Relaxed structures from a DFT study of Cu substituting for Al at the Σ9 (221)[1-10] symmetric tilt grain boundary in CsCl-type NiAl

They can include metastable forms and reference structures, such as a clean host or a free molecule. Learned potentials proposed many of the starting structures, and made any amorphous part.

A periodic cell (Al83CuNi84), relaxed in r2SCAN with the first 21 atoms held:
168
Lattice="6.075 6.075 0 -6.075 6.075 0 0 0 27.7289" pbc="T T T"
Al -4.05 4.291 0.31
Al 0 4.291 0.31
Al 4.05 4.291 0.31
Ni 0 2.107 1.282
Ni -4.05 6.519 1.345
Ni 0 6.519 1.345
Ni 4.05 6.519 1.345
Ni -2.025 8.182 1.282
Ni 2.025 8.182 1.282
Ni -2.025 4.365 26.165
Ni 2.025 4.366 26.165
Ni 0 10.44 26.165
Ni -4.05 5.968 26.339
Ni 0 5.968 26.339
Ni 4.05 5.968 26.339
Al -2.025 2.268 27.45
Al 2.025 2.268 27.45
Al 0 8.343 27.45
Al 0 0.327 27.491
Al -2.025 6.402 27.491
Al 2.025 6.402 27.491
Al -2.025 5.583 2.287
Al 2.025 5.583 2.288
Al -0.001 11.658 2.287
Al -2.026 2.733 2.748
Al 2.024 2.733 2.747
Ni -4.052 4.201 2.743
Ni -0.003 4.201 2.743
Ni 4.048 4.201 2.743
Al 0 8.807 2.748
Ni -0.002 1.587 3.665
Ni -2.025 7.662 3.665
Ni 2.024 7.66 3.668
Al -4.051 6.258 4.013
Al -0.001 6.257 4.015
Al 4.049 6.257 4.015
Ni -2.027 4.807 4.539
Ni 2.023 4.807 4.541
Ni -0.001 10.881 4.539
Al -0.002 3.518 5.047
Al -2.025 9.592 5.047
Al 2.024 9.591 5.047
Ni 2.024 2.161 5.447
Ni -2.027 2.159 5.451
Ni 0 8.234 5.451
Al -0.001 0.799 5.963
Al -2.025 6.874 5.963
Al 2.024 6.871 5.968
Ni -4.05 5.537 6.418
Ni -0.002 5.536 6.423
Ni 4.052 5.536 6.423
Al -2.027 4.181 6.924
Al 2.024 4.181 6.925
Al 0 10.255 6.924
Ni -0.005 2.826 7.41
Ni -2.023 8.902 7.41
Ni 2.024 8.899 7.411
Al -4.051 7.568 7.849
Al 0.001 7.562 7.858
Al 4.047 7.562 7.858
Ni -0.001 0.135 8.373
Ni -2.025 6.21 8.373
Ni 2.024 6.203 8.385
Al -4.051 4.857 8.797
Al -0.002 4.858 8.801
Al 4.05 4.858 8.801
Ni -2.026 3.54 9.319
Ni 2.025 3.546 9.317
Ni 0 9.615 9.319
Al -0.005 2.124 9.79
Al -2.023 8.199 9.79
Al 2.023 8.194 9.792
Ni -4.051 6.846 10.165
Ni 0.002 6.836 10.188
Ni 4.045 6.837 10.188
Al -2.028 5.582 10.893
Al 2.024 5.575 10.94
Al 0.001 11.657 10.893
Ni -4.05 4.109 11.101
Ni -0.004 4.117 11.104
Ni 4.054 4.116 11.104
Al 2.024 2.797 11.649
Al -2.026 2.807 11.669
Al -0.001 8.882 11.668
Ni -0.002 1.71 12.309
Ni -2.024 7.785 12.309
Ni 2.025 7.783 12.309
Ni -4.05 6.178 12.477
Ni 0.015 6.179 12.507
Ni 4.035 6.179 12.507
Al 0.015 3.819 13.583
Al -2.022 5.752 13.635
Al -2.041 9.894 13.583
Al 2.024 9.889 13.583
Al -0.004 11.826 13.634
Al 2.024 5.839 13.768
Al -4.051 7.853 14.17
Al 0.019 7.853 14.208
Al 4.029 7.853 14.208
Ni 2.025 3.946 15.136
Ni -2.037 3.968 15.141
Ni 0.011 10.043 15.142
Ni -4.051 5.627 15.219
Ni -0.026 5.606 15.243
Ni 4.074 5.606 15.242
Al 0.006 0.522 16.143
Al -2.032 6.597 16.143
Cu 2.025 6.666 16.107
Al 0.008 3.355 16.608
Ni -4.05 7.954 16.599
Ni -0.053 7.993 16.622
Ni 4.102 7.993 16.622
Al -2.034 9.43 16.609
Al 2.024 9.37 16.599
Ni -2.014 4.52 17.507
Ni 2.024 4.511 17.494
Ni -0.012 10.595 17.507
Al 0.047 5.931 17.824
Al 4 5.931 17.824
Al -4.051 5.899 17.86
Ni -0.001 1.276 18.401
Ni -2.026 7.351 18.401
Ni 2.024 7.395 18.42
Al -2.019 2.591 18.907
Al 2.024 2.59 18.884
Al -0.009 8.666 18.907
Ni 0.008 3.948 19.285
Ni -2.034 10.024 19.285
Ni 2.024 10.009 19.291
Al -2.022 5.291 19.809
Al 2.024 5.3 19.802
Al -0.006 11.366 19.81
Ni -4.051 6.633 20.255
Ni -0.001 6.633 20.259
Ni 4.049 6.633 20.259
Al 0 1.916 20.77
Al -2.029 7.992 20.77
Al 2.023 7.991 20.775
Ni -2.025 3.267 21.268
Ni 2.023 3.269 21.254
Ni -0.004 9.342 21.268
Al -4.052 4.603 21.697
Al -0.001 4.602 21.696
Al 4.046 4.603 21.696
Ni -2.027 5.957 22.218
Ni 2.022 5.957 22.217
Ni -0.004 12.032 22.218
Al -4.052 7.307 22.644
Al -0.002 7.306 22.647
Al 4.048 7.306 22.648
Ni -0.003 2.547 23.161
Ni -2.026 8.622 23.161
Ni 2.023 8.621 23.165
Al -2.027 3.963 23.641
Al 2.023 3.961 23.637
Al -0.002 10.038 23.641
Ni -4.052 5.321 24.018
Ni -0.001 5.32 24.018
Ni 4.046 5.32 24.018
Al -0.002 0.502 24.743
Al -2.027 6.577 24.743
Al 2.023 6.577 24.744
Ni -4.052 8.043 24.955
Ni -0.002 8.042 24.957
Ni 4.047 8.043 24.958
Al 0 3.28 25.503
Al -2.026 9.355 25.503
Al 2.024 9.356 25.504

A periodic cell (Al83CuNi84), relaxed in r2SCAN with the first 21 atoms held:
168
Lattice="6.075 6.075 0 -6.075 6.075 0 0 0 27.7289" pbc="T T T"
Al -4.05 4.291 0.31
Al 0 4.291 0.31
Al 4.05 4.291 0.31
Ni 0 2.107 1.282
Ni -4.05 6.519 1.345
Ni 0 6.519 1.345
Ni 4.05 6.519 1.345
Ni -2.025 8.182 1.282
Ni 2.025 8.182 1.282
Ni -2.025 4.365 26.165
Ni 2.025 4.366 26.165
Ni 0 10.44 26.165
Ni -4.05 5.968 26.339
Ni 0 5.968 26.339
Ni 4.05 5.968 26.339
Al -2.025 2.268 27.45
Al 2.025 2.268 27.45
Al 0 8.343 27.45
Al 0 0.327 27.491
Al -2.025 6.402 27.491
Al 2.025 6.402 27.491
Al -2.026 5.587 2.287
Al 2.025 5.587 2.287
Al -0.001 11.662 2.288
Al -2.025 2.736 2.746
Al 2.023 2.736 2.746
Ni -4.053 4.204 2.742
Ni -0.003 4.204 2.742
Ni 4.047 4.204 2.742
Al -0.001 8.812 2.745
Ni -0.002 1.591 3.668
Ni -2.027 7.668 3.665
Ni 2.024 7.668 3.665
Al -4.051 6.262 4.013
Al -0.001 6.263 4.011
Al 4.049 6.262 4.013
Ni -2.026 4.813 4.538
Ni 2.022 4.813 4.538
Ni -0.002 10.887 4.541
Al -0.001 3.524 5.046
Al -2.028 9.599 5.046
Al 2.025 9.599 5.046
Ni -2.025 2.166 5.449
Ni 2.021 2.166 5.45
Ni -0.002 8.244 5.445
Al -0.001 0.802 5.968
Al -2.027 6.883 5.961
Al 2.024 6.882 5.961
Ni -4.049 5.544 6.42
Ni -0.001 5.548 6.417
Ni 4.048 5.543 6.42
Al -2.025 4.19 6.921
Al 2.021 4.19 6.921
Al -0.002 10.266 6.924
Ni -0.003 2.831 7.409
Ni -2.031 8.913 7.409
Ni 2.026 8.913 7.409
Al -0.002 7.581 7.848
Al -4.054 7.571 7.853
Al 4.049 7.571 7.853
Ni -0.002 0.138 8.39
Ni -2.025 6.22 8.37
Ni 2.021 6.22 8.37
Al -4.051 4.87 8.798
Al -0.002 4.863 8.792
Al 4.046 4.87 8.798
Ni -2.026 3.546 9.314
Ni 2.023 3.546 9.314
Ni -0.002 9.64 9.318
Al -0.003 2.135 9.793
Al -2.03 8.208 9.788
Al 2.025 8.208 9.788
Ni -0.003 6.845 10.157
Ni -4.067 6.851 10.177
Ni 4.061 6.851 10.177
Al -2.031 5.598 10.889
Al 2.026 5.599 10.889
Al -0.002 11.662 10.999
Ni -4.053 4.128 11.096
Ni -0.001 4.131 11.101
Ni 4.052 4.128 11.096
Al -0.001 8.87 11.638
Al -2.03 2.832 11.666
Al 2.027 2.833 11.666
Ni -0.001 1.737 12.287
Ni -2.029 7.812 12.319
Ni 2.027 7.811 12.319
Ni -4.029 6.197 12.483
Ni -0.001 6.21 12.473
Ni 4.028 6.197 12.482
Al -0.001 3.827 13.579
Al -2.021 5.763 13.633
Al 2.018 5.762 13.633
Al -1.965 9.946 13.573
Al 1.963 9.946 13.573
Cu -0.001 11.915 13.694
Al -4.088 7.847 14.176
Al 4.083 7.847 14.176
Al -0.003 7.878 14.177
Ni -2.015 3.965 15.133
Ni 2.013 3.965 15.133
Ni -0.001 5.642 15.213
Ni -0.001 10.053 15.156
Ni -4.006 5.621 15.25
Ni 4.003 5.621 15.251
Al -0.001 0.484 16.064
Al -2.016 6.598 16.149
Al 2.014 6.598 16.149
Al -0.001 3.347 16.604
Ni -4.055 7.959 16.594
Ni 0 7.971 16.603
Ni 4.054 7.96 16.594
Al -2.028 9.424 16.606
Al 2.025 9.425 16.606
Ni -2.03 4.504 17.506
Ni 2.028 4.504 17.506
Ni -0.001 10.59 17.521
Al -4.053 5.908 17.863
Al -0.002 5.908 17.87
Al 4.049 5.908 17.863
Ni -0.002 1.272 18.36
Ni -2.025 7.363 18.399
Ni 2.022 7.363 18.4
Al -2.023 2.572 18.894
Al 2.02 2.572 18.894
Al -0.001 8.651 18.904
Ni -0.001 3.924 19.292
Ni -2.027 10.004 19.298
Ni 2.026 10.004 19.299
Al -2.025 5.286 19.81
Al 2.022 5.286 19.81
Al -0.001 11.364 19.814
Ni -4.049 6.624 20.266
Ni -0.001 6.625 20.276
Ni 4.047 6.623 20.266
Al -0.002 1.901 20.762
Al -2.027 7.98 20.776
Al 2.024 7.98 20.776
Ni -2.025 3.256 21.258
Ni 2.022 3.256 21.258
Ni -0.002 9.335 21.265
Al -4.05 4.595 21.701
Al -0.002 4.591 21.699
Al 4.046 4.595 21.701
Ni -2.025 5.948 22.222
Ni 2.02 5.949 22.223
Ni -0.003 12.025 22.22
Al -4.052 7.3 22.649
Al 4.048 7.3 22.649
Al -0.002 7.301 22.653
Ni -0.002 2.539 23.161
Ni -2.027 8.617 23.166
Ni 2.023 8.617 23.165
Al -2.026 3.956 23.639
Al 2.023 3.956 23.64
Al -0.001 10.034 23.642
Ni -4.05 5.315 24.02
Ni -0.002 5.313 24.021
Ni 4.047 5.315 24.02
Al -0.001 0.498 24.743
Al -2.026 6.573 24.744
Al 2.023 6.573 24.744
Ni -4.052 8.04 24.958
Ni -0.002 8.041 24.959
Ni 4.048 8.039 24.958
Al 0 3.276 25.505
Al -2.026 9.352 25.506
Al 2.025 9.352 25.506

A periodic cell (Al83CuNi84), relaxed in r2SCAN with the first 21 atoms held:
168
Lattice="6.075 6.075 0 -6.075 6.075 0 0 0 27.7289" pbc="T T T"
Al -4.05 4.291 0.31
Al 0 4.291 0.31
Al 4.05 4.291 0.31
Ni 0 2.107 1.282
Ni -4.05 6.519 1.345
Ni 0 6.519 1.345
Ni 4.05 6.519 1.345
Ni -2.025 8.182 1.282
Ni 2.025 8.182 1.282
Ni -2.025 4.365 26.165
Ni 2.025 4.366 26.165
Ni 0 10.44 26.165
Ni -4.05 5.968 26.339
Ni 0 5.968 26.339
Ni 4.05 5.968 26.339
Al -2.025 2.268 27.45
Al 2.025 2.268 27.45
Al 0 8.343 27.45
Al 0 0.327 27.491
Al -2.025 6.402 27.491
Al 2.025 6.402 27.491
Al -2.025 5.591 2.289
Al 2.024 5.591 2.289
Al -0.001 11.669 2.29
Al -2.027 2.741 2.746
Al 2.025 2.741 2.745
Ni -4.054 4.208 2.743
Ni -0.003 4.207 2.746
Ni 4.049 4.208 2.743
Al -0.001 8.816 2.744
Ni -0.002 1.604 3.671
Ni -2.024 7.672 3.667
Ni 2.02 7.671 3.666
Al -4.053 6.27 4.013
Al -0.001 6.266 4.019
Al 4.05 6.27 4.012
Ni -2.029 4.822 4.542
Ni 2.024 4.822 4.542
Ni -0.002 10.893 4.541
Al -2.027 9.605 5.046
Al 2.023 9.604 5.047
Al -0.002 3.537 5.055
Ni -2.026 2.178 5.449
Ni 2.022 2.178 5.449
Ni -0.002 8.25 5.453
Al -0.002 0.818 5.97
Al -2.028 6.889 5.964
Al 2.024 6.889 5.964
Ni -4.055 5.55 6.412
Ni -0.002 5.561 6.436
Ni 4.053 5.551 6.412
Al -2.025 4.206 6.926
Al 2.02 4.206 6.926
Al -0.002 10.268 6.931
Ni -0.003 2.862 7.431
Ni -2.033 8.916 7.409
Ni 2.027 8.915 7.409
Al -4.056 7.579 7.849
Al 4.05 7.579 7.849
Al -0.003 7.591 7.862
Ni -0.003 0.136 8.381
Ni -2.022 6.246 8.379
Ni 2.016 6.247 8.38
Al -4.046 4.874 8.785
Al -0.003 4.916 8.834
Al 4.039 4.875 8.785
Ni -2.014 3.551 9.306
Ni 2.009 3.551 9.306
Ni -0.003 9.631 9.325
Al -0.003 2.12 9.788
Al -2.015 8.242 9.806
Al 2.008 8.242 9.807
Ni -4.045 6.853 10.167
Ni 4.038 6.853 10.168
Ni -0.003 6.953 10.23
Al -2.005 5.595 10.873
Al 1.999 5.595 10.873
Al -0.003 11.63 10.895
Ni -0.002 4.092 11.102
Ni -3.989 4.162 11.08
Ni 3.985 4.161 11.08
Al -2.029 2.807 11.655
Al 2.026 2.807 11.655
Cu -0.001 9.086 11.816
Ni -0.001 1.705 12.297
Ni -2.004 7.768 12.268
Ni 2.003 7.767 12.269
Ni 0 6.128 12.479
Ni -4.053 6.198 12.476
Ni 4.053 6.198 12.477
Al -0.001 3.798 13.589
Al -2.033 5.745 13.617
Al 2.032 5.745 13.617
Al -2.015 9.884 13.551
Al 2.013 9.883 13.551
Al -0.001 11.836 13.628
Al -0.002 7.876 14.086
Al -4.038 7.868 14.174
Al 4.032 7.867 14.174
Ni -2.028 3.975 15.141
Ni 2.026 3.975 15.141
Ni 0 10.038 15.122
Ni -4.059 5.633 15.194
Ni -0.001 5.648 15.184
Ni 4.058 5.633 15.195
Al -0.001 0.506 16.143
Al -2.027 6.57 16.133
Al 2.026 6.569 16.133
Al 0 3.351 16.601
Ni -4.049 7.952 16.598
Ni 0 7.952 16.562
Ni 4.05 7.952 16.598
Al -2.027 9.419 16.592
Al 2.026 9.419 16.592
Ni -2.026 4.493 17.518
Ni 2.026 4.493 17.518
Ni 0 10.567 17.5
Al -4.051 5.896 17.864
Al -0.001 5.901 17.855
Al 4.049 5.896 17.864
Ni -0.001 1.275 18.393
Ni -2.026 7.347 18.386
Ni 2.025 7.347 18.386
Al -2.026 2.563 18.898
Al 2.024 2.562 18.898
Al -0.001 8.635 18.878
Ni 0.001 3.923 19.298
Ni -2.022 9.991 19.293
Ni 2.023 9.992 19.293
Al -2.027 5.28 19.812
Al 2.026 5.28 19.812
Al -0.001 11.352 19.806
Ni -4.053 6.616 20.272
Ni 0 6.619 20.262
Ni 4.053 6.616 20.271
Al -0.001 1.899 20.774
Al -2.026 7.972 20.769
Al 2.024 7.972 20.769
Ni -0.001 9.325 21.248
Ni -2.025 3.252 21.26
Ni 2.023 3.252 21.26
Al -4.052 4.586 21.699
Al -0.001 4.59 21.7
Al 4.05 4.586 21.699
Ni -2.029 5.945 22.221
Ni 2.024 5.945 22.221
Ni -0.002 12.018 22.22
Al -0.001 7.297 22.646
Al -4.052 7.296 22.651
Al 4.049 7.296 22.651
Ni -0.002 2.538 23.165
Ni -2.027 8.611 23.163
Ni 2.024 8.611 23.163
Al -2.026 3.954 23.64
Al 2.024 3.954 23.64
Al -0.001 10.026 23.636
Ni -4.053 5.309 24.02
Ni -0.002 5.313 24.019
Ni 4.05 5.309 24.02
Al -0.001 0.495 24.743
Al -2.027 6.57 24.743
Al 2.025 6.57 24.743
Ni -4.053 8.038 24.959
Ni -0.002 8.037 24.957
Ni 4.049 8.038 24.959
Al 0 3.276 25.506
Al -2.025 9.349 25.505
Al 2.024 9.349 25.505

A periodic cell (Al83CuNi84), relaxed in r2SCAN with the first 21 atoms held:
168
Lattice="6.075 6.075 0 -6.075 6.075 0 0 0 27.7289" pbc="T T T"
Al -4.05 4.291 0.31
Al 0 4.291 0.31
Al 4.05 4.291 0.31
Ni 0 2.107 1.282
Ni -4.05 6.519 1.345
Ni 0 6.519 1.345
Ni 4.05 6.519 1.345
Ni -2.025 8.182 1.282
Ni 2.025 8.182 1.282
Ni -2.025 4.365 26.165
Ni 2.025 4.366 26.165
Ni 0 10.44 26.165
Ni -4.05 5.968 26.339
Ni 0 5.968 26.339
Ni 4.05 5.968 26.339
Al -2.025 2.268 27.45
Al 2.025 2.268 27.45
Al 0 8.343 27.45
Al 0 0.327 27.491
Al -2.025 6.402 27.491
Al 2.025 6.402 27.491
Al -2.025 5.597 2.289
Al 2.025 5.593 2.29
Al -0.001 11.672 2.289
Al -2.028 2.744 2.742
Al 2.024 2.745 2.743
Ni -4.053 4.212 2.74
Ni -0.004 4.21 2.744
Ni 4.049 4.21 2.744
Al 0.001 8.818 2.742
Ni -0.006 1.608 3.668
Ni -2.022 7.683 3.668
Ni 2.023 7.673 3.667
Al -4.051 6.278 4.005
Al -0.002 6.272 4.016
Al 4.049 6.272 4.016
Ni -2.029 4.827 4.539
Ni 2.023 4.828 4.545
Ni -0.001 10.902 4.539
Al 2.023 9.61 5.04
Al -0.003 3.541 5.051
Al -2.025 9.616 5.051
Ni -2.029 2.182 5.449
Ni 2.023 2.187 5.439
Ni 0 8.257 5.449
Al -0.003 0.825 5.96
Al -2.025 6.9 5.961
Al 2.023 6.892 5.966
Ni -4.051 5.559 6.399
Ni -0.005 5.561 6.431
Ni 4.052 5.561 6.431
Al -2.026 4.207 6.923
Al 2.023 4.209 6.931
Al -0.002 10.282 6.923
Ni -0.007 2.86 7.416
Ni -2.023 8.935 7.416
Ni 2.023 8.924 7.396
Al -4.052 7.595 7.829
Al 0 7.593 7.86
Al 4.045 7.593 7.86
Ni -0.01 0.166 8.365
Ni -2.019 6.241 8.365
Ni 2.023 6.242 8.382
Al -4.053 4.881 8.769
Al 0.002 4.9 8.819
Al 4.042 4.901 8.819
Ni -2.019 3.57 9.318
Ni 2.023 3.556 9.324
Ni -0.011 9.645 9.319
Al -0.01 2.155 9.79
Al -2.021 8.229 9.79
Al 2.022 8.252 9.781
Ni -4.053 6.865 10.119
Ni 0.01 6.914 10.215
Ni 4.034 6.914 10.216
Al -2.013 5.622 10.857
Al 2.022 5.588 10.88
Al -0.017 11.697 10.857
Ni 0.005 4.123 11.114
Ni 4.042 4.123 11.114
Ni -4.051 4.199 11.059
Al 2.023 2.782 11.661
Al -2.072 2.91 11.717
Al 0.044 8.985 11.716
Ni 2.024 7.722 12.224
Ni -0.052 1.713 12.297
Ni -1.975 7.788 12.298
Ni -4.05 6.27 12.427
Ni -0.024 6.162 12.509
Ni 4.072 6.162 12.509
Al 0.006 3.791 13.6
Al -2.097 5.666 13.585
Al 2.024 5.725 13.616
Cu 2.025 9.842 13.577
Al -2.033 9.866 13.6
Al 0.071 11.74 13.584
Al -4.052 7.852 14.185
Al 0.106 7.888 14.168
Al 3.939 7.888 14.168
Ni -1.972 3.978 15.178
Ni 2.024 3.961 15.152
Ni -4.051 5.627 15.216
Ni 0.003 5.644 15.183
Ni 4.044 5.644 15.183
Ni -0.055 10.053 15.178
Al -0.008 0.487 16.12
Al -2.019 6.561 16.121
Al 2.024 6.551 16.145
Al 2.024 9.414 16.505
Al 0.004 3.334 16.622
Ni -4.05 7.932 16.599
Ni 0.005 7.946 16.595
Ni 4.045 7.945 16.595
Al -2.031 9.409 16.621
Ni -2.04 4.483 17.532
Ni 2.024 4.482 17.527
Ni 0.013 10.557 17.531
Al -4.051 5.881 17.862
Al -0.004 5.886 17.864
Al 4.051 5.886 17.864
Ni -0.001 1.254 18.388
Ni -2.027 7.33 18.387
Ni 2.023 7.345 18.392
Al -2.023 2.55 18.899
Al 2.023 2.548 18.899
Al -0.004 8.625 18.9
Ni 0.001 3.909 19.3
Ni -2.026 9.984 19.3
Ni 2.025 9.98 19.302
Al -2.027 5.269 19.819
Al 2.024 5.273 19.816
Al -0.001 11.344 19.819
Ni -4.051 6.604 20.273
Ni -0.002 6.608 20.272
Ni 4.05 6.608 20.272
Al 0 1.889 20.774
Al -2.028 7.963 20.774
Al 2.024 7.963 20.775
Ni -2.026 3.241 21.261
Ni 2.023 3.243 21.261
Ni -0.002 9.316 21.261
Al -4.052 4.578 21.704
Al -0.002 4.58 21.704
Al 4.048 4.58 21.704
Ni -2.029 5.937 22.224
Ni 2.022 5.937 22.225
Ni -0.002 12.012 22.224
Al -4.052 7.289 22.654
Al -0.002 7.288 22.654
Al 4.049 7.288 22.653
Ni -0.002 2.53 23.167
Ni -2.027 8.605 23.167
Ni 2.023 8.604 23.166
Al -2.026 3.946 23.641
Al 2.024 3.947 23.641
Al -0.001 10.021 23.641
Ni -4.052 5.302 24.024
Ni -0.002 5.302 24.024
Ni 4.049 5.303 24.024
Al -0.001 0.491 24.744
Al -2.026 6.566 24.744
Al 2.024 6.566 24.744
Ni -4.052 8.035 24.961
Ni -0.002 8.035 24.96
Ni 4.048 8.034 24.96
Al 0 3.269 25.509
Al -2.026 9.344 25.509
Al 2.024 9.344 25.509

A periodic cell (Al83CuNi84), relaxed in r2SCAN with the first 21 atoms held:
168
Lattice="6.075 6.075 0 -6.075 6.075 0 0 0 27.7289" pbc="T T T"
Al -4.05 4.291 0.31
Al 0 4.291 0.31
Al 4.05 4.291 0.31
Ni 0 2.107 1.282
Ni -4.05 6.519 1.345
Ni 0 6.519 1.345
Ni 4.05 6.519 1.345
Ni -2.025 8.182 1.282
Ni 2.025 8.182 1.282
Ni -2.025 4.365 26.165
Ni 2.025 4.366 26.165
Ni 0 10.44 26.165
Ni -4.05 5.968 26.339
Ni 0 5.968 26.339
Ni 4.05 5.968 26.339
Al -2.025 2.268 27.45
Al 2.025 2.268 27.45
Al 0 8.343 27.45
Al 0 0.327 27.491
Al -2.025 6.402 27.491
Al 2.025 6.402 27.491
Al -2.025 5.585 2.288
Al 2.024 5.585 2.288
Al -0.001 11.669 2.287
Al -2.027 2.737 2.746
Al 2.024 2.737 2.746
Ni -4.053 4.206 2.74
Ni -0.003 4.202 2.748
Ni 4.048 4.206 2.74
Al -0.002 8.813 2.744
Ni -0.002 1.599 3.673
Ni -2.025 7.665 3.662
Ni 2.021 7.664 3.662
Al -4.052 6.265 4.013
Al -0.001 6.261 4.016
Al 4.049 6.265 4.013
Ni -2.026 4.816 4.543
Ni 2.022 4.816 4.543
Ni -0.002 10.891 4.534
Al -2.029 9.6 5.039
Al 2.025 9.6 5.039
Al -0.002 3.526 5.062
Ni -0.002 8.246 5.439
Ni -2.029 2.17 5.451
Ni 2.024 2.171 5.451
Al -0.002 0.81 5.968
Al -2.026 6.885 5.96
Al 2.022 6.885 5.96
Ni -4.049 5.541 6.418
Ni 4.046 5.542 6.418
Ni -0.001 5.555 6.433
Al -2.022 4.194 6.927
Al 2.017 4.194 6.927
Al -0.002 10.265 6.908
Ni -0.003 2.834 7.449
Ni -2.033 8.92 7.4
Ni 2.028 8.919 7.399
Al -4.052 7.571 7.847
Al 4.047 7.57 7.847
Al -0.003 7.586 7.851
Ni -0.002 0.127 8.351
Ni -2.021 6.226 8.368
Ni 2.016 6.226 8.368
Al -4.056 4.868 8.808
Al -0.003 4.894 8.822
Al 4.05 4.868 8.808
Ni -2.006 3.537 9.31
Ni 2.002 3.538 9.31
Ni -0.002 9.623 9.28
Al -0.003 2.062 9.831
Al -2.034 8.232 9.782
Al 2.029 8.232 9.782
Ni -4.018 6.845 10.158
Ni 4.011 6.845 10.158
Ni -0.003 6.937 10.203
Al -1.992 5.593 10.878
Al 1.988 5.593 10.877
Cu -0.002 11.663 10.9
Ni -0.001 4.089 11.096
Ni -3.998 4.152 11.111
Ni 3.997 4.153 11.111
Al -2.034 2.795 11.651
Al 2.033 2.795 11.652
Al -0.001 9.055 11.662
Ni 0 1.72 12.342
Ni -1.968 7.805 12.277
Ni 1.967 7.805 12.278
Ni -4.014 6.228 12.46
Ni 0 6.157 12.479
Ni 4.016 6.228 12.46
Al 0.001 11.764 13.505
Al 0.001 3.82 13.581
Al -2.025 5.77 13.627
Al 2.026 5.769 13.627
Al -2.054 9.881 13.59
Al 2.055 9.881 13.59
Al -0.001 7.872 14.146
Al -4.084 7.867 14.179
Al 4.082 7.868 14.179
Ni -2.021 3.981 15.143
Ni 2.023 3.981 15.143
Ni 0.001 10.061 15.121
Ni -4.044 5.639 15.194
Ni 0.001 5.645 15.204
Ni 4.045 5.639 15.194
Al 0.001 0.491 16.099
Al -2.025 6.58 16.143
Al 2.027 6.579 16.143
Al 0.001 3.349 16.604
Ni -4.051 7.954 16.596
Ni 0.002 7.965 16.587
Ni 4.056 7.953 16.596
Al -2.025 9.426 16.6
Al 2.028 9.426 16.6
Ni -2.022 4.499 17.519
Ni 2.025 4.498 17.519
Ni 0.002 10.574 17.505
Al -4.051 5.9 17.861
Al 0.001 5.906 17.864
Al 4.053 5.899 17.861
Ni 0.001 1.268 18.375
Ni -2.025 7.356 18.392
Ni 2.027 7.356 18.392
Al -2.021 2.565 18.897
Al 2.022 2.565 18.897
Al 0.001 8.644 18.892
Ni 0.002 3.923 19.297
Ni -2.024 9.997 19.295
Ni 2.028 9.997 19.295
Al -2.023 5.284 19.813
Al 2.025 5.284 19.813
Al 0.001 11.356 19.808
Ni -4.049 6.618 20.269
Ni 0.001 6.624 20.27
Ni 4.052 6.618 20.268
Al 0 1.898 20.767
Al -2.026 7.976 20.773
Al 2.027 7.976 20.773
Ni -2.022 3.254 21.259
Ni 2.023 3.254 21.259
Ni 0 9.329 21.257
Al -4.049 4.589 21.7
Al 0 4.591 21.7
Al 4.049 4.589 21.7
Ni -2.026 5.947 22.223
Ni 2.023 5.947 22.223
Ni -0.001 12.02 22.219
Al -4.051 7.297 22.649
Al 4.051 7.297 22.649
Al -0.001 7.299 22.65
Ni 0 2.538 23.163
Ni -2.027 8.613 23.165
Ni 2.025 8.613 23.165
Al -2.025 3.954 23.64
Al 2.025 3.954 23.64
Al 0 10.029 23.639
Ni -4.051 5.311 24.02
Ni -0.001 5.313 24.021
Ni 4.05 5.311 24.02
Al 0 0.496 24.743
Al -2.026 6.571 24.744
Al 2.025 6.571 24.744
Ni -4.052 8.038 24.958
Ni -0.002 8.039 24.959
Ni 4.049 8.038 24.958
Al 0 3.275 25.505
Al -2.025 9.35 25.506
Al 2.025 9.35 25.506
